Relaxed structures: amorphous Si15Ga5Se80

A learned potential made each cell by melting and quenching, and set its density. DFT then relaxed only the atoms.

A cell of the glass (4 Ga, 64 Se and 12 Si atoms), relaxed in r2SCAN-D3:
80
Lattice="13.6302 0 0 0 13.6302 0 0 0 13.6302" pbc="T T T"
Se 2.7 2.632 0.02
Se 7.572 11.45 0.251
Se 1.045 8.778 0.533
Se 12.3 3.246 0.708
Se 4.2 12.871 0.762
Se 6.232 7.697 1.013
Se 6.228 2.348 1.233
Se 10.17 8.693 1.167
Si 4.14 1.439 1.345
Se 9.948 6.347 1.477
Ga 7.766 9.423 1.533
Si 6.218 12.411 1.747
Si 1.707 2.851 2.068
Se 2.559 9.359 2.165
Se 13.299 1.841 2.281
Se 1.632 5.106 2.425
Se 13.072 11.453 2.697
Se 6.982 0.711 2.753
Se 1.729 11.492 2.911
Se 3.191 1.743 3.41
Se 5.676 11.103 3.551
Si 9.505 6.143 3.699
Se 10.292 3.999 3.852
Se 7.76 10.047 3.854
Se 0.418 5.146 4.429
Se 7.381 6.265 4.556
Se 12.131 10.696 4.732
Se 10.632 0.36 4.968
Se 10.47 7.695 5.074
Se 3.913 4.869 5.414
Se 7.209 2.858 5.494
Se 0.7 0.032 5.752
Si 12.262 12.665 5.83
Si 9.387 3.475 5.886
Se 1.861 3.963 5.939
Se 0.971 7.905 5.935
Si 8.726 6.848 6.324
Se 3.081 10.805 6.572
Se 7.635 13.105 6.634
Se 10.674 1.851 6.824
Se 4.237 6.629 6.951
Si 6.725 1.453 7.22
Se 13.111 6.682 7.245
Se 5.102 9.766 7.264
Se 4.48 1.389 7.525
Se 9.593 5.06 7.511
Se 1.335 9.662 7.575
Se 9.219 10.178 7.654
Se 6.155 5.787 8.006
Se 7.871 8.158 7.993
Si 0.355 13.489 7.976
Se 12.031 12.322 8.079
Si 7.738 11.736 8.467
Se 0.91 5.727 8.863
Se 0.186 1.91 8.996
Se 7.333 2.551 9.207
Se 5.747 10.924 9.215
Se 2.138 12.695 9.183
Si 5.019 2.18 9.619
Se 3.735 3.926 10.18
Se 8.836 12.558 10.251
Ga 5.39 5.679 10.359
Se 1.593 0.913 10.624
Se 0.598 7.228 10.635
Ga 7.497 0.717 10.988
Se 5.114 0.605 11.239
Se 11.754 9.848 11.195
Se 4.564 7.71 11.267
Se 10.447 2.608 11.374
Se 7.951 9.013 11.457
Se 10.696 6.249 11.57
Se 7.204 5.335 11.879
Se 12.948 6.126 12.245
Ga 10.081 8.446 12.284
Se 11.683 11.834 12.328
Se 12.436 1.913 12.351
Si 6.54 7.469 12.402
Se 1.525 10.323 12.413
Se 8.712 1.807 12.739
Se 0.38 12.213 13.011

A cell of the glass (4 Ga, 64 Se and 12 Si atoms), relaxed in r2SCAN-D3:
80
Lattice="13.6302 0 0 0 13.6302 0 0 0 13.6302" pbc="T T T"
Se 7.47 10.605 0.143
Se 3.243 6.492 0.173
Se 2.63 0.389 0.279
Se 4.96 0.075 0.599
Se 12.887 1.316 0.765
Se 2.823 4.33 1.057
Se 12.653 5.13 1.109
Se 0.088 11.275 1.209
Si 2.273 11.921 1.176
Se 8.831 4.716 1.898
Se 6.15 9.93 1.89
Se 11.254 8.479 2.104
Si 12.573 13.06 2.061
Si 0.989 4.938 2.301
Se 6.509 4.924 2.326
Se 10.411 12.352 2.281
Se 8.79 2.468 2.526
Si 12.47 6.701 2.757
Si 4.747 13.528 2.88
Se 1.086 7.044 3.172
Se 7.829 8.953 3.337
Se 3.13 11.927 3.286
Se 4.234 1.891 3.831
Se 6.727 12.928 3.808
Se 0.754 3.314 3.865
Se 13.069 13.585 4.217
Si 11.12 12.401 4.462
Se 6.726 4.913 4.616
Se 11.515 5.86 4.678
Se 8.187 2.887 4.806
Ga 6.209 1.281 5.025
Se 5.011 7.785 4.963
Se 6.821 9.355 5.34
Si 13.237 4.534 5.446
Se 11.52 10.409 5.506
Se 9.623 13.276 5.95
Se 1.691 9.265 6.117
Se 3.651 8.105 6.8
Se 12.355 2.987 6.883
Se 1.086 5.548 6.863
Se 2.183 1.403 6.98
Se 1.662 11.417 7.03
Si 10.687 11.677 7.239
Se 5.97 1.461 7.383
Se 8.749 5.227 7.373
Se 4.033 0.121 7.5
Se 6.587 6.316 8.081
Si 0.278 3.945 8.282
Se 12.237 12.914 8.386
Se 9.25 10.578 8.578
Se 12.906 9.194 8.784
Si 0.145 11.259 8.813
Se 1.765 2.436 9.113
Se 9.026 1.969 9.168
Se 9.566 4.322 9.277
Se 5.491 10.798 9.635
Se 3.094 9.132 9.93
Se 2.837 6.798 10.096
Ga 10.915 9.649 10.078
Se 12.887 4.784 10.179
Se 9.947 7.386 10.18
Se 6.555 5.914 10.292
Se 5.884 12.885 10.29
Se 5.397 3.813 10.452
Se 0.98 12.067 10.794
Si 8.327 1.626 11.29
Se 8.074 12.962 11.285
Se 0.939 4.329 11.799
Ga 1.778 10.081 11.779
Si 1.738 6.466 12.073
Se 0.187 8.165 12.14
Se 6.535 2.773 12.193
Se 10.349 6.638 12.316
Se 7.162 8.776 12.271
Se 10.994 10.552 12.278
Se 11.703 0.744 12.466
Se 9.854 2.248 12.864
Se 8.098 7.016 13.368
Ga 11.598 8.58 13.366
Se 3.275 10.262 13.611

A cell of the glass (4 Ga, 64 Se and 12 Si atoms), relaxed in r2SCAN-D3:
80
Lattice="13.6302 0 0 0 13.6302 0 0 0 13.6302" pbc="T T T"
Se 12.792 1.163 0.085
Se 11.528 7.191 0.404
Si 10.919 9.402 0.384
Se 2.35 5.217 0.549
Se 10.893 2.1 1.141
Se 1.11 12.135 1.129
Se 1.918 7.386 1.242
Se 9.784 6.121 1.614
Se 4.114 8.345 1.562
Se 5.319 3.896 1.762
Si 13.023 13.442 1.887
Se 10.996 12.378 2.261
Se 11.695 10.128 2.395
Se 13.19 4.721 2.571
Se 4.151 2.079 2.74
Se 7.419 3.727 2.803
Se 2.771 12.431 2.799
Si 12.065 2.776 2.984
Si 11.19 5.531 3.338
Se 13.501 1.15 3.714
Se 5.532 6.562 3.876
Se 2.754 10.43 3.946
Se 8.423 9.15 4.111
Se 10.443 3.601 4.393
Se 11.487 7.307 4.713
Se 8.47 13.257 4.727
Se 6.913 4.814 4.83
Se 0.233 7.023 4.893
Se 4.105 2.519 5.008
Se 0.621 10.719 5.02
Se 2.678 4.43 5.216
Se 4.989 12.637 5.378
Ga 8.961 11.034 5.591
Se 5.283 7.858 5.797
Si 7.478 8.576 6.056
Se 11.278 10.764 6.098
Se 6.829 0.368 6.165
Se 0.79 8.787 6.314
Se 3.362 12.724 7.018
Se 8.524 6.72 7.081
Se 11.97 1.056 7.28
Se 7.509 10.352 7.419
Si 2.949 4.503 7.522
Se 5.205 4.379 7.838
Se 3.226 10.513 7.787
Ga 11.467 12.371 7.792
Se 12.083 4.853 8.049
Se 10.081 8.059 8.264
Se 2.017 6.367 8.424
Se 1.635 2.879 8.463
Se 8.665 2.865 8.537
Si 10.352 1.295 8.828
Se 9.415 12.86 8.945
Si 0.493 4.76 9.046
Si 11.143 6.424 9.443
Se 13.189 11.51 9.372
Se 5.934 7.538 9.783
Se 5.601 5.221 10.021
Se 6.265 0.544 10.112
Ga 3.198 10.846 10.151
Se 11.794 9.98 10.434
Se 12.801 7.605 10.533
Si 9.33 3.426 10.648
Se 11.207 2.176 10.779
Se 5.61 10.763 10.901
Se 9.68 5.643 11.036
Se 2.726 13.044 10.998
Se 0.133 4.913 11.31
Se 2.28 9.015 11.33
Ga 4.557 8.501 11.549
Si 4.908 12.909 11.466
Se 9.018 11.425 11.739
Se 2.463 5.283 11.865
Si 7.231 0.912 12.137
Se 7.797 3.129 12.384
Se 12.52 10.373 12.706
Se 9.198 13.533 12.725
Se 5.551 0.137 13.499
Se 5.41 7.408 13.513
Se 8.742 9.829 13.495

A cell of the glass (4 Ga, 64 Se and 12 Si atoms), relaxed in r2SCAN-D3:
80
Lattice="13.6302 0 0 0 13.6302 0 0 0 13.6302" pbc="T T T"
Se 6.142 2.274 0.044
Se 3.011 11.901 0.4
Se 2.646 2.688 0.8
Se 5.34 5.579 0.789
Si 1.018 4.355 1.209
Se 8.825 4.909 1.378
Se 2.244 7.685 1.397
Se 13.357 1.06 1.501
Si 6.751 3.932 1.518
Se 6.868 11.554 1.631
Se 10.87 7.615 2.084
Se 13.014 3.235 2.318
Se 1.766 11.54 2.358
Se 9.019 11.941 2.547
Se 5.543 13.229 2.526
Se 1.613 5.859 2.792
Ga 1.84 9.251 3.101
Se 11.586 9.588 3.119
Se 9.832 4.226 3.403
Se 6.389 3.202 3.623
Se 5.139 9.922 3.988
Se 4.351 12.112 4.282
Se 12.493 12.668 4.256
Si 7.914 4.653 4.538
Se 13.436 8.879 4.48
Se 7.25 6.848 4.609
Se 1.377 1.11 4.68
Se 8.684 11.448 4.812
Se 3.34 8.878 5.005
Se 3.628 1.442 5.316
Ga 13.416 11.016 5.786
Se 9.089 13.515 5.811
Se 3.982 5.063 5.854
Si 11.335 13.098 6.155
Se 1.979 11.485 6.643
Si 0.6 1.253 6.835
Se 8.186 4.243 6.765
Si 7.113 6.283 6.825
Se 11.962 1.567 6.889
Si 3.465 3.097 6.931
Se 6.372 1.449 7.082
Se 7.015 9.578 7.336
Se 11.657 11.221 7.406
Se 5.581 12.908 7.426
Se 4.962 6.272 7.605
Se 1.319 3.263 7.656
Se 12.348 5.646 8.24
Se 1.333 13.18 8.164
Se 8.147 7.721 8.268
Se 4.868 9.674 8.302
Se 4.93 2.577 8.59
Se 1.043 8.735 8.588
Se 0.726 6.52 9.181
Se 6.816 12.586 9.474
Se 10.642 13.605 9.833
Se 8.022 2.571 10.126
Se 11.564 4.436 10.078
Si 5.374 10.958 10.134
Se 13.619 10.091 10.235
Se 9.672 5.876 10.429
Se 3.392 11.908 10.825
Se 9.78 10.086 10.901
Se 0.576 1.377 11.098
Si 9.509 1.298 11.333
Se 3.718 4.134 11.259
Se 8.054 4.512 11.439
Si 10.338 12.208 11.628
Se 6.307 9.739 11.815
Ga 1.61 3.218 12.04
Se 4.291 8.554 12.182
Se 0.834 9.233 12.255
Si 2.843 10.306 12.353
Se 8.471 13.229 12.519
Se 10.749 2.572 12.698
Ga 12.592 0.992 12.844
Se 0.42 5.171 12.86
Se 9.392 9.044 12.949
Se 12.154 12.202 12.929
Si 4.419 3.78 13.356
Se 11.362 7.761 13.458

A cell of the glass (4 Ga, 64 Se and 12 Si atoms), relaxed in r2SCAN-D3:
80
Lattice="13.6302 0 0 0 13.6302 0 0 0 13.6302" pbc="T T T"
Si 7.805 0.752 0.146
Se 12.623 8.795 0.278
Se 12.429 5.259 0.433
Se 5.217 11.026 0.55
Si 5.178 1.964 0.732
Si 13.317 10.9 0.715
Se 9.793 1.626 0.763
Se 1.648 2.382 0.819
Se 2.717 4.404 1.219
Se 10.475 5.938 1.351
Si 3.135 10.968 1.48
Si 10.913 13.481 1.666
Se 6.365 0.387 1.903
Se 2.737 8.828 2.18
Se 4.591 3.49 2.338
Se 9.501 12.022 2.611
Se 12.595 0.861 2.907
Se 2.952 12.637 3.033
Se 13.341 10.982 3.068
Se 10.11 4.466 3.249
Se 7.84 4.74 3.579
Si 1.13 9.204 3.737
Se 0.149 7.191 3.911
Ga 10.889 10.89 4.174
Se 9.755 8.927 4.547
Se 5.733 10.678 4.467
Se 0.55 3.59 4.614
Se 9.537 1.548 4.706
Si 3.618 11.531 4.914
Si 11.704 0.865 5.002
Se 7.584 6.077 5.532
Se 2.108 9.947 5.664
Se 2.369 4.272 5.92
Se 11.803 12.346 5.995
Si 13.184 7.012 6.178
Se 8.282 0.337 6.304
Se 13.001 2.25 6.294
Se 11.266 5.855 6.37
Se 6.84 11.09 6.496
Se 3.587 13.136 6.521
Ga 10.564 8.169 6.671
Se 6.969 4.608 7.242
Si 1.282 5.828 7.24
Se 12.793 9.009 7.155
Se 5.421 9.498 7.617
Ga 10.054 13.057 7.642
Se 8.847 3.411 8.027
Se 2.125 12.025 8.096
Se 2.77 7.27 8.271
Se 8.921 8.398 8.425
Se 11.186 1.311 8.639
Se 0.386 4.851 9.145
Se 8.635 11.733 9.125
Se 10.169 4.813 9.382
Se 6.266 9.553 9.763
Se 1.103 1.529 9.859
Se 2.523 13.275 9.987
Si 2.042 6.086 10.079
Se 11.441 11.028 10.139
Ga 10.3 8.916 10.309
Se 12.608 0.738 10.441
Se 6.928 6.419 10.373
Se 7.853 13.602 10.355
Se 0.073 10.42 10.638
Se 3.58 4.488 10.702
Se 11.833 7.158 10.695
Se 4.14 9.652 10.879
Se 9.945 3.794 11.563
Si 13.317 8.446 11.722
Se 5.117 5.852 11.826
Se 1.619 7.224 12.023
Se 8.753 9.091 12.223
Se 12.083 3.508 12.336
Se 8.223 6.845 12.314
Se 7.947 12.501 12.467
Se 6.721 2.468 12.727
Se 4.904 9.013 12.972
Se 3.341 1.429 13.1
Se 1.71 11.496 13.431
Se 12.007 12.585 13.501

A cell of the glass (4 Ga, 64 Se and 12 Si atoms), relaxed in r2SCAN-D3:
80
Lattice="13.6302 0 0 0 13.6302 0 0 0 13.6302" pbc="T T T"
Se 8.616 12.617 0.06
Si 3.698 2.006 0.248
Ga 4.435 9.198 0.449
Se 12.082 12.664 0.401
Se 4.926 3.942 0.461
Se 5.214 0.363 0.653
Se 5.627 7.167 1.013
Se 1.721 12.496 1.174
Si 10.233 11.942 1.513
Se 12.207 3.933 1.579
Se 2.103 2.624 1.742
Se 1.358 8.724 1.853
Se 10.148 9.662 1.908
Ga 3.907 12.638 2.126
Se 1.31 6.423 2.263
Se 12.581 6.061 2.413
Se 7.035 10.155 2.52
Si 1.62 0.561 2.68
Se 4.605 10.395 2.664
Se 6.771 7.895 2.949
Se 13.077 0.813 3.362
Se 6.635 4.471 3.515
Se 10.136 12.648 3.674
Se 7.522 1.099 3.933
Si 10.588 10.404 4.028
Se 5.576 2.479 4.085
Se 3.212 0.059 4.222
Se 10.604 3.039 4.688
Se 12.714 9.956 4.667
Se 9.963 5.281 4.95
Se 0.695 3.703 5.14
Se 6.919 12.789 5.06
Se 1.687 7.558 5.308
Se 3.008 4.03 5.395
Se 7.699 5.224 5.498
Se 13.214 13.525 5.507
Se 9.427 9.554 5.783
Si 2.787 5.978 6.502
Si 11.588 9.377 6.604
Ga 0.288 1.884 6.695
Se 10.386 1.979 6.768
Se 4.883 6.819 6.903
Se 1.922 9.034 7.182
Se 5.952 13.402 7.162
Se 11.887 7.285 7.304
Se 5.234 11.184 7.33
Se 1.9 12.469 7.604
Se 12.127 11.13 8.012
Se 2.155 1.133 8.069
Se 12.115 2.733 8.125
Se 1.404 5.492 8.406
Ga 0.291 7.846 8.437
Se 4.531 3.674 8.947
Si 5.445 5.816 8.866
Se 7.694 6.09 8.96
Se 6.507 10.368 9.12
Se 8.995 0.132 9.565
Se 7.744 2.073 9.646
Si 2.189 11.871 9.827
Si 3.011 4.955 10.058
Se 2.925 9.732 10.187
Si 12.52 10.524 10.195
Se 4.071 12.96 10.583
Se 4.348 6.697 10.691
Se 13.301 8.457 10.653
Si 4.882 10.802 10.706
Se 10.842 0.672 10.95
Se 0.249 12.235 10.996
Se 7.765 7.267 11.104
Se 10.506 10.546 11.336
Se 1.743 4.013 11.707
Se 6.765 1.645 11.772
Se 2.754 1.871 11.764
Se 9.714 6.644 12.072
Se 6.282 3.941 12.194
Si 10.505 12.573 12.385
Se 6.009 10.224 12.539
Se 9.457 4.359 12.848
Se 11.756 3.961 12.899
Se 2.204 9.011 13.296
